Relaxed structures: monolayer TiS3 on Cu(110)

The learned potential PET-MAD placed the sheet on the contact. DFT then relaxed the sheet and the contact's outer planes.

The sheet on a slab of the contact (Cu14S6Ti2), relaxed in r2SCAN+rVV10:
22
Lattice="3.4011 0 0 0 5.006 0 0 0 29.6308" pbc="T T F"
Cu 0 0 7.039
Cu 0 2.503 7.039
Cu 1.7 1.252 8.248
Cu 1.7 3.755 8.248
Cu 0 0 9.588
Cu 0 2.503 9.588
Cu 1.7 1.252 10.858
Cu 1.7 3.755 10.858
Cu 0 0 12.188
Cu 0 2.503 12.188
Cu 1.7 1.251 13.435
Cu 1.7 3.754 13.451
Cu 3.4 0.005 14.742
Cu 3.4 2.496 14.743
S 3.39 0.005 16.975
S 3.39 2.484 16.975
Ti 1.69 1.244 18.328
S 1.69 3.751 19.32
S 3.39 1.248 20.12
Ti 3.391 3.755 21.063
S 1.691 2.733 22.558
S 1.69 4.773 22.561

The sheet on a slab of the contact (Cu16S6Ti2), relaxed in r2SCAN+rVV10:
24
Lattice="3.4011 0 0 0 5.006 0 0 0 30.9437" pbc="T T F"
Cu 1.7 1.252 7.086
Cu 1.7 3.755 7.086
Cu 0 0 8.293
Cu 0 2.503 8.293
Cu 1.7 1.252 9.618
Cu 1.7 3.755 9.618
Cu 0 0 10.905
Cu 0 2.503 10.905
Cu 1.7 1.252 12.178
Cu 1.7 3.755 12.178
Cu 0 0 13.488
Cu 0 2.503 13.488
Cu 1.7 1.25 14.737
Cu 1.7 3.753 14.754
Cu 3.4 0.003 16.029
Cu 3.4 2.496 16.029
S 3.393 2.481 18.255
S 3.393 5.005 18.255
Ti 1.692 1.24 19.606
S 1.692 3.748 20.598
S 3.392 1.244 21.398
Ti 3.393 3.752 22.34
S 1.693 2.731 23.834
S 1.692 4.771 23.837
